Relaxed point defects in GaAs (F-43m)

Each is one defect in a periodic cell, named by the atoms that it adds and removes. Nearby atoms may have rearranged, and its site needn't be the most stable one. Unless it was free, the lattice is the bulk crystal's, which may come from another functional.

One interstitial Be atom (As27BeGa27), loosely relaxed in r2SCAN:
55
Lattice="-8.4997 0 8.4997 0 8.4997 8.4997 -8.4997 8.4997 0" pbc="T T T"
Ga -8.415 5.637 2.814
Ga -5.646 8.406 2.815
As -4.22 4.222 4.229
As -7.053 7.044 4.25
As -9.88 9.883 4.222
Ga -11.306 11.306 5.639
Ga -8.434 2.811 5.651
Ga -5.63 5.629 5.655
Ga -11.122 5.7 5.688
Ga -2.815 8.432 5.655
Ga -8.473 8.47 5.662
Ga -5.705 11.123 5.696
As -12.715 9.872 7.039
As -9.875 12.716 7.041
As -7.053 4.231 7.077
As -4.234 7.051 7.083
As -9.884 7.156 7.155
As -7.161 9.882 7.16
Ga -14.134 11.285 8.432
Ga -11.288 14.129 8.437
Ga -8.469 5.659 8.474
Ga -5.659 8.47 8.477
Ga -11.286 8.587 8.581
Ga -8.587 11.288 8.586
As -12.7 12.693 9.797
As -9.884 4.227 9.889
As -12.712 7.049 9.879
As -7.148 7.147 9.895
As -15.52 9.858 9.881
As -4.226 9.885 9.889
As -7.047 12.714 9.881
As -9.86 15.519 9.881
As -10.124 10.127 10.072
Ga -5.664 5.667 11.09
Ga -11.312 5.642 11.315
Ga -8.605 8.607 11.257
Ga -16.956 11.263 11.261
Ga -5.639 11.313 11.315
Ga -11.261 16.958 11.262
Ga -11.984 11.964 12.019
As -9.888 7.065 12.709
As -7.062 9.887 12.707
As -15.534 12.734 12.742
As -12.73 15.534 12.74
As -12.781 9.779 12.769
As -9.793 12.762 12.757
Be -13.3 13.293 13.288
Ga -8.483 5.653 14.134
Ga -5.653 8.48 14.132
As -9.875 9.874 15.531
As -12.744 12.747 15.535
As -15.556 15.556 15.551
Ga -11.27 11.271 16.962
Ga -14.147 14.148 16.98
Ga -16.971 16.97 16.974

One interstitial Be atom (As27BeGa27, charge -2), loosely relaxed in r2SCAN:
55
Lattice="-8.4997 0 8.4997 0 8.4997 8.4997 -8.4997 8.4997 0" pbc="T T T"
As -4.2 4.196 4.203
As -7.037 7.038 4.209
As -9.871 9.868 4.157
Ga -5.616 5.618 5.624
Ga -8.478 8.461 5.617
Ga -11.277 11.265 5.614
Ga -11.104 5.697 5.718
Ga -5.72 11.115 5.752
As -12.71 9.864 7.034
As -9.87 12.698 7.029
As -7.041 4.226 7.06
As -4.224 7.041 7.066
As -9.841 7.172 7.142
As -7.194 9.827 7.148
Ga -14.127 11.28 8.439
Ga -11.275 14.118 8.436
Ga -8.472 5.65 8.47
Ga -5.656 8.464 8.474
Ga -11.269 8.575 8.576
Ga -8.587 11.258 8.582
As -12.711 12.71 9.805
As -9.854 4.189 9.875
As -12.703 7.036 9.876
As -7.153 7.143 9.869
As -4.192 9.849 9.874
As -15.545 9.891 9.885
As -7.034 12.69 9.87
As -9.875 15.536 9.878
As -10.131 10.12 10.091
Ga -5.681 5.683 11.115
Ga -11.274 5.62 11.283
Ga -14.138 8.428 11.275
Ga -8.598 8.591 11.259
Ga -5.621 11.266 11.286
Ga -8.407 14.131 11.269
Ga -11.312 16.895 11.349
Ga -16.901 11.343 11.37
Ga -12.009 12.004 12.066
As -9.882 7.049 12.717
As -7.053 9.871 12.714
As -9.774 12.793 12.739
As -12.811 9.787 12.769
As -15.428 12.818 12.812
As -12.812 15.469 12.793
Be -13.302 13.355 13.367
Ga -11.312 8.449 14.134
Ga -8.443 11.311 14.129
Ga -16.952 14.157 14.153
Ga -14.169 16.948 14.162
As -9.905 9.91 15.524
As -12.818 12.8 15.465
As -15.591 15.585 15.597
Ga -11.352 11.357 16.924
Ga -8.506 8.514 16.989
Ga -14.154 14.148 16.974

One interstitial Be atom (As27BeGa27, charge -1, atomic moments summing to 0.5 μB), loosely relaxed in r2SCAN:
55
Lattice="-8.4997 0 8.4997 0 8.4997 8.4997 -8.4997 8.4997 0" pbc="T T T"
Ga -8.42 5.638 2.795
Ga -5.645 8.417 2.796
As -4.213 4.213 4.22
As -7.051 7.045 4.234
As -9.878 9.881 4.196
Ga -8.439 2.807 5.64
Ga -5.628 5.627 5.644
Ga -2.811 8.439 5.644
Ga -8.476 8.473 5.646
Ga -11.294 11.292 5.631
Ga -11.125 5.701 5.697
Ga -5.708 11.13 5.713
As -12.716 9.868 7.036
As -9.873 12.714 7.036
As -7.05 4.226 7.071
As -4.229 7.049 7.076
As -9.868 7.158 7.147
As -7.168 9.867 7.154
Ga -14.133 11.282 8.44
Ga -11.283 14.129 8.442
Ga -8.472 5.652 8.474
Ga -5.656 8.471 8.478
Ga -11.278 8.583 8.577
Ga -8.587 11.278 8.583
As -12.708 12.704 9.803
As -9.873 4.205 9.883
As -12.709 7.044 9.876
As -7.142 7.138 9.885
As -15.538 9.87 9.881
As -4.207 9.873 9.882
As -7.044 12.708 9.877
As -9.868 15.536 9.88
As -10.126 10.125 10.08
Ga -5.667 5.673 11.121
Ga -8.598 8.597 11.25
Ga -11.296 5.631 11.299
Ga -16.941 11.29 11.312
Ga -5.631 11.295 11.299
Ga -11.281 16.942 11.309
Ga -12.007 11.991 12.048
As -9.884 7.057 12.708
As -7.056 9.879 12.706
As -12.758 15.504 12.75
As -12.793 9.782 12.769
As -15.495 12.762 12.757
As -9.789 12.774 12.753
Be -13.322 13.325 13.344
Ga -16.965 14.15 14.134
Ga -14.152 16.959 14.134
As -9.883 9.883 15.53
As -12.759 12.758 15.516
As -15.564 15.561 15.56
Ga -11.299 11.301 16.948
Ga -14.146 14.145 16.972
Ga -16.975 16.975 16.973

One interstitial Be atom (As64BeGa64, charge +2), loosely relaxed in r2SCAN:
129
Lattice="-11.3329 0 11.3329 0 11.3329 11.3329 -11.3329 11.3329 0" pbc="T T T"
Ga -0.039 0.042 0.029
Ga -2.832 2.829 0.004
Ga -5.62 5.623 0.033
Ga -8.5 8.502 0.083
Ga -2.828 0.004 2.826
Ga -5.657 2.834 2.827
Ga -0.007 2.826 2.826
Ga -8.496 5.667 2.849
Ga -2.836 5.655 2.827
Ga -11.332 8.501 2.847
Ga -8.5 11.332 2.849
Ga -5.665 8.498 2.85
As -4.251 4.25 4.25
As -12.746 12.744 4.248
As -7.082 7.084 4.254
As -9.914 9.915 4.253
Ga -5.611 0.056 5.6
Ga -0.051 5.616 5.601
Ga -2.832 2.83 5.654
Ga -8.498 2.851 5.667
Ga -11.33 5.67 5.666
Ga -5.668 5.667 5.667
Ga -14.149 8.501 5.668
Ga -8.499 8.499 5.672
Ga -2.852 8.497 5.665
Ga -11.329 11.329 5.668
Ga -5.669 11.332 5.667
Ga -8.502 14.148 5.667
As -7.082 4.254 7.083
As -9.916 7.082 7.08
As -4.254 7.083 7.083
As -12.744 9.916 7.085
As -7.081 9.917 7.079
As -15.58 12.75 7.095
As -9.915 12.744 7.084
As -12.749 15.581 7.091
Ga -8.504 0.09 8.505
Ga -5.665 2.848 8.497
Ga -11.332 2.851 8.498
Ga -14.146 5.665 8.501
Ga -8.499 5.673 8.497
Ga -2.848 5.665 8.494
Ga -16.903 8.497 8.507
Ga -11.323 8.498 8.497
Ga -5.674 8.499 8.497
Ga -0.091 8.505 8.505
Ga -14.15 11.332 8.496
Ga -8.499 11.323 8.497
Ga -2.851 11.332 8.498
Ga -5.666 14.147 8.501
Ga -11.333 14.15 8.493
Ga -8.497 16.906 8.505
As -9.913 4.254 9.914
As -12.741 7.084 9.915
As -7.081 7.08 9.914
As -15.564 9.933 9.935
As -9.917 9.917 9.915
As -4.253 9.913 9.913
As -7.084 12.742 9.913
As -18.399 12.766 9.932
As -12.75 12.752 9.918
As -15.581 15.583 9.917
As -9.931 15.564 9.932
As -12.767 18.401 9.929
Ga -8.501 2.849 11.334
Ga -11.329 5.666 11.329
Ga -5.666 5.668 11.329
Ga -14.146 8.495 11.334
Ga -8.498 8.498 11.32
Ga -2.848 8.502 11.333
Ga -16.992 11.341 11.341
Ga -11.33 11.332 11.327
Ga -5.668 11.327 11.328
Ga -8.494 14.148 11.332
Ga -14.164 14.169 11.332
Ga -11.337 16.997 11.337
As -12.747 4.248 12.745
As -15.582 7.097 12.749
As -9.914 7.085 12.742
As -12.75 9.925 12.748
As -7.085 9.913 12.742
As -21.234 12.746 12.747
As -4.25 12.745 12.745
As -9.922 12.753 12.748
As -18.409 15.583 12.749
As -12.75 15.585 12.748
As -7.094 15.584 12.747
As -15.581 18.412 12.75
As -12.745 21.237 12.745
As -18.398 9.931 12.765
As -15.579 12.756 12.75
As -9.927 18.402 12.765
Ga -8.502 5.664 14.145
Ga -11.334 8.496 14.144
Ga -5.666 8.501 14.147
Ga -8.498 11.333 14.144
Ga -14.166 11.338 14.166
Ga -16.996 14.169 14.167
Ga -11.335 14.17 14.165
Ga -14.165 16.999 14.166
As -12.756 7.1 15.573
As -15.581 9.924 15.581
As -9.934 9.933 15.563
As -18.411 12.753 15.581
As -12.75 12.754 15.58
As -7.1 12.755 15.574
As -21.234 15.575 15.574
As -15.583 15.588 15.583
As -9.92 15.583 15.581
As -18.402 18.4 15.564
As -12.75 18.414 15.581
As -15.576 21.233 15.575
Ga -8.501 8.501 16.9
Ga -11.34 11.34 16.992
Ga -14.167 14.17 16.996
Ga -16.996 16.996 16.997
As -12.766 9.931 18.397
As -15.581 12.752 18.408
As -9.931 12.765 18.398
As -18.402 15.566 18.402
As -12.749 15.584 18.408
As -21.23 18.432 18.443
As -15.565 18.4 18.403
As -18.429 21.23 18.438
Be -19.811 19.83 19.709
As -12.752 12.752 21.229
As -15.577 15.578 21.231
As -18.444 18.442 21.224
As -21.222 21.221 21.224

One interstitial Be atom (As64BeGa64, charge +1, atomic moments summing to 0.6 μB), loosely relaxed in r2SCAN:
129
Lattice="-11.3329 0 11.3329 0 11.3329 11.3329 -11.3329 11.3329 0" pbc="T T T"
Ga -0.021 0.009 0.022
Ga -2.831 2.832 0.007
Ga -5.639 5.631 0.021
Ga -8.5 8.501 0.075
Ga -2.831 0.007 2.832
Ga -5.662 2.834 2.835
Ga -0.005 2.831 2.83
Ga -8.498 5.665 2.841
Ga -2.834 5.664 2.833
Ga -11.343 8.507 2.842
Ga -5.665 8.498 2.84
Ga -8.507 11.343 2.841
As -4.248 4.251 4.249
As -7.082 7.084 4.249
As -9.917 9.919 4.25
As -12.75 12.754 4.251
Ga -5.628 0.018 5.629
Ga -0.027 5.622 5.633
Ga -8.495 2.842 5.661
Ga -2.835 2.833 5.662
Ga -11.332 5.669 5.666
Ga -5.666 5.666 5.664
Ga -14.156 8.506 5.658
Ga -8.5 8.5 5.666
Ga -2.842 8.498 5.664
Ga -11.334 11.334 5.664
Ga -5.669 11.332 5.668
Ga -8.503 14.157 5.662
As -7.082 4.253 7.081
As -9.916 7.085 7.083
As -4.251 7.083 7.082
As -12.749 9.919 7.082
As -7.084 9.917 7.083
As -15.582 12.753 7.088
As -9.917 12.75 7.081
As -12.754 15.58 7.092
Ga -8.508 0.072 8.507
Ga -11.34 2.842 8.505
Ga -5.662 2.843 8.495
Ga -14.157 5.663 8.501
Ga -8.5 5.668 8.499
Ga -2.842 5.665 8.498
Ga -16.916 8.495 8.509
Ga -11.333 8.501 8.498
Ga -5.668 8.5 8.499
Ga -0.079 8.507 8.506
Ga -14.157 11.34 8.493
Ga -8.5 11.334 8.499
Ga -2.841 11.342 8.507
Ga -11.337 14.157 8.496
Ga -5.662 14.158 8.503
Ga -8.495 16.913 8.508
As -9.917 4.253 9.917
As -12.749 7.083 9.916
As -7.084 7.085 9.916
As -15.567 9.937 9.932
As -9.915 9.917 9.914
As -4.251 9.918 9.917
As -12.747 12.75 9.915
As -18.403 12.766 9.931
As -7.082 12.75 9.917
As -15.583 15.586 9.915
As -9.933 15.568 9.933
As -12.767 18.406 9.933
Ga -8.505 2.843 11.339
Ga -11.334 5.666 11.333
Ga -5.667 5.668 11.332
Ga -14.157 8.497 11.335
Ga -8.5 8.5 11.332
Ga -2.843 8.507 11.342
Ga -16.994 11.344 11.342
Ga -11.33 11.331 11.33
Ga -5.665 11.334 11.334
Ga -14.165 14.167 11.327
Ga -8.496 14.157 11.337
Ga -11.341 16.997 11.343
As -15.583 7.095 12.748
As -9.917 7.083 12.748
As -12.748 9.918 12.748
As -7.083 9.918 12.748
As -9.916 12.749 12.747
As -21.248 12.753 12.749
As -18.416 15.586 12.749
As -15.585 18.417 12.749
As -12.751 4.253 12.752
As -18.404 9.935 12.766
As -15.577 12.758 12.754
As -4.251 12.752 12.751
As -12.755 15.579 12.754
As -7.092 15.581 12.753
As -9.933 18.407 12.768
As -12.756 21.252 12.755
Ga -8.502 5.665 14.157
Ga -11.335 8.497 14.156
Ga -5.66 8.505 14.156
Ga -14.167 11.33 14.165
Ga -8.494 11.34 14.158
Ga -17.004 14.167 14.166
Ga -11.329 14.168 14.164
Ga -14.167 17.005 14.166
As -12.749 7.095 15.582
As -15.584 9.917 15.583
As -9.933 9.937 15.569
As -18.416 12.75 15.584
As -12.756 12.758 15.576
As -7.087 12.752 15.581
As -21.239 15.577 15.574
As -15.578 15.58 15.577
As -9.916 15.585 15.583
As -18.4 18.405 15.568
As -12.749 18.417 15.584
As -15.573 21.248 15.571
Ga -8.503 8.502 16.916
Ga -11.343 11.346 16.994
Ga -14.168 14.167 17.003
Ga -16.991 16.993 16.993
As -12.766 9.935 18.403
As -15.585 12.75 18.416
As -9.93 12.767 18.403
As -18.402 15.568 18.402
As -12.749 15.585 18.415
As -21.237 18.43 18.439
As -15.565 18.406 18.4
As -18.44 21.227 18.448
Be -19.815 19.808 19.744
As -12.75 12.753 21.25
As -15.575 15.577 21.241
As -18.434 18.435 21.238
As -21.217 21.216 21.222
